Relaxed point defects in Cu2HgGeTeSe3 (Cm)

Each is one defect in a periodic cell, named by the atoms that it adds and removes. Nearby atoms may have rearranged, and its site needn't be the most stable one. Unless it was free, the lattice is the bulk crystal's, which may come from another functional.

One interstitial H atom (Cu12Ge6HHg6Se18Te6, charge +1), loosely relaxed in HSE06:
49
Lattice="4.0858 -8.2823 -5.6109 4.2239 -8.2823 5.6123 -8.3097 -8.2823 -0.0013" pbc="T T T"
H -3.035 -14.172 -5.023
Se 2.054 -10.189 -4.39
Se -1.835 -14.313 -4.149
Hg 2.063 -12.423 -2.899
Ge 1.949 -8.305 -2.933
Ge -2.154 -12.285 -2.825
Hg -2.139 -16.889 -2.749
Se 0.126 -16.613 -1.414
Se -4.043 -12.46 -1.411
Se 4.282 -12.459 -1.415
Se 0.111 -8.358 -1.427
Te -0.177 -20.719 -1.305
Te 3.944 -16.578 -1.282
Te -0.158 -12.437 -1.25
Te -4.374 -8.31 -1.288
Te 3.919 -8.283 -1.287
Te -0.206 -4.229 -1.294
Cu -0.501 -23.046 -0.442
Cu 4.228 -18.778 -0.018
Cu 0.076 -18.535 0.046
Cu 0.057 -14.662 -0.009
Cu -4.103 -14.39 0.027
Cu 4.193 -14.389 0.019
Cu -4.059 -10.509 -0.016
Cu 4.227 -10.495 -0.031
Cu 0.071 -10.259 0.044
Cu 0.088 -6.424 -0.018
Cu -4.002 -6.109 -0.049
Cu 0.048 -2.068 0.042
Se 2.158 -18.783 1.229
Se -2.023 -18.443 1.205
Se -2.02 -14.673 1.215
Se 2.108 -14.317 1.215
Se -6.157 -10.623 1.18
Se 2.16 -10.56 1.219
Se -2.021 -10.184 1.231
Se -1.979 -6.402 1.231
Se 2.13 -6.089 1.236
Se 6.232 -14.639 1.293
Ge -2.107 -16.559 2.675
Hg 2.104 -16.507 2.744
Hg -2.013 -12.431 2.704
Ge 2.04 -12.438 2.691
Ge -2.105 -8.297 2.689
Hg 2.066 -8.346 2.707
Ge 2.033 -4.202 2.687
Hg -2.058 -20.599 2.75
Se -3.97 -16.748 4.152
Se 0.19 -12.441 4.19

One interstitial H atom (Cu12Ge6HHg6Se18Te6, charge -1), loosely relaxed in HSE06:
49
Lattice="4.0858 -8.2823 -5.6109 4.2239 -8.2823 5.6123 -8.3097 -8.2823 -0.0013" pbc="T T T"
Se -2.142 -14.298 -4.413
Se 2.078 -10.191 -4.367
Ge -2.222 -12.417 -2.95
Hg -2.118 -16.538 -2.909
Ge 1.98 -8.294 -2.918
Hg 2.057 -12.397 -2.72
Te -0.48 -20.705 -1.471
Se 0.09 -8.358 -1.461
Se 0.111 -16.596 -1.424
Se -4.06 -12.446 -1.435
Te 3.931 -16.583 -1.265
Te -0.271 -12.451 -1.287
Te -4.352 -8.281 -1.279
Te 3.968 -8.304 -1.279
Te -0.229 -4.149 -1.298
Se 4.239 -12.438 -1.22
Cu 0.035 -22.79 -0.113
Cu 0.021 -18.626 -0.104
Cu 0.076 -6.409 -0.066
Cu 4.236 -18.788 0.02
Cu 0.054 -14.655 -0.016
Cu -4.019 -14.384 -0.007
Cu -4.043 -10.5 -0.019
Cu 0.031 -10.264 0.017
Cu 0.077 -1.894 -0.045
Cu 4.184 -14.43 0.101
Cu 4.201 -10.446 0.11
Cu -4.098 -6.102 0.051
Se 2.165 -6.115 1.121
Se 2.098 -18.83 1.175
Se -2.003 -18.436 1.241
Se 6.307 -14.689 1.224
Se -6.145 -10.429 1.15
Se -2.001 -6.363 1.249
Se -1.988 -14.637 1.27
Se 2.081 -14.32 1.268
Se 2.093 -10.505 1.274
Se -2.02 -10.184 1.27
H 0.086 -4.144 1.535
Ge 1.438 -4.137 2.335
Hg 2.076 -16.613 2.699
Ge -2.116 -16.541 2.694
Ge 2.003 -12.415 2.708
Hg 6.226 -12.42 2.7
Ge -2.124 -8.267 2.683
Hg 2.061 -8.199 2.737
Hg -2.194 -12.399 2.907
Se -3.992 -16.53 4.159
Se 0.153 -12.452 4.208

One interstitial H atom (Cu12Ge6HHg6Se18Te6, atomic moments summing to 0.8 μB), relaxed in HSE06:
49
Lattice="4.0858 -8.2823 -5.6109 4.2239 -8.2823 5.6123 -8.3097 -8.2823 -0.0013" pbc="T T T"
Se -2.135 -14.304 -4.409
Se 2.08 -10.198 -4.362
Ge -2.233 -12.415 -2.951
Hg -2.128 -16.533 -2.903
Ge 1.977 -8.29 -2.928
Hg 2.031 -12.395 -2.719
Se 0.103 -8.36 -1.454
Te -0.437 -20.673 -1.416
Se 0.11 -16.596 -1.434
Se -4.064 -12.455 -1.434
Te 3.93 -16.585 -1.259
Te -0.28 -12.448 -1.276
Te -4.348 -8.282 -1.269
Te 3.961 -8.312 -1.276
Te -0.224 -4.157 -1.292
Se 4.251 -12.45 -1.236
Cu 0.055 -22.779 -0.122
Cu 4.241 -18.794 0.02
Cu 0.037 -18.58 -0.05
Cu 0.052 -14.66 -0.018
Cu -4.038 -14.396 -0.01
Cu -4.052 -10.508 -0.023
Cu 0.039 -10.263 0.023
Cu 0.089 -6.421 -0.05
Cu 0.068 -1.894 -0.05
Cu 4.202 -14.432 0.095
Cu 4.216 -10.465 0.092
Cu -4.087 -6.096 0.052
Se 2.111 -18.817 1.182
Se 6.316 -14.685 1.225
Se 2.089 -14.319 1.249
Se -6.146 -10.431 1.161
Se 2.177 -6.098 1.174
Se -2.009 -18.436 1.258
Se -1.994 -14.638 1.255
Se 2.108 -10.516 1.261
Se -2.024 -10.188 1.262
Se -1.992 -6.357 1.252
H 0.009 -4.144 1.453
Ge 1.332 -4.118 2.276
Hg 2.084 -16.586 2.71
Ge -2.115 -16.529 2.699
Ge 2.008 -12.421 2.7
Hg 6.228 -12.427 2.709
Ge -2.122 -8.273 2.673
Hg 2.062 -8.238 2.742
Hg -2.174 -12.415 2.882
Se -3.988 -16.527 4.169
Se 0.163 -12.454 4.206
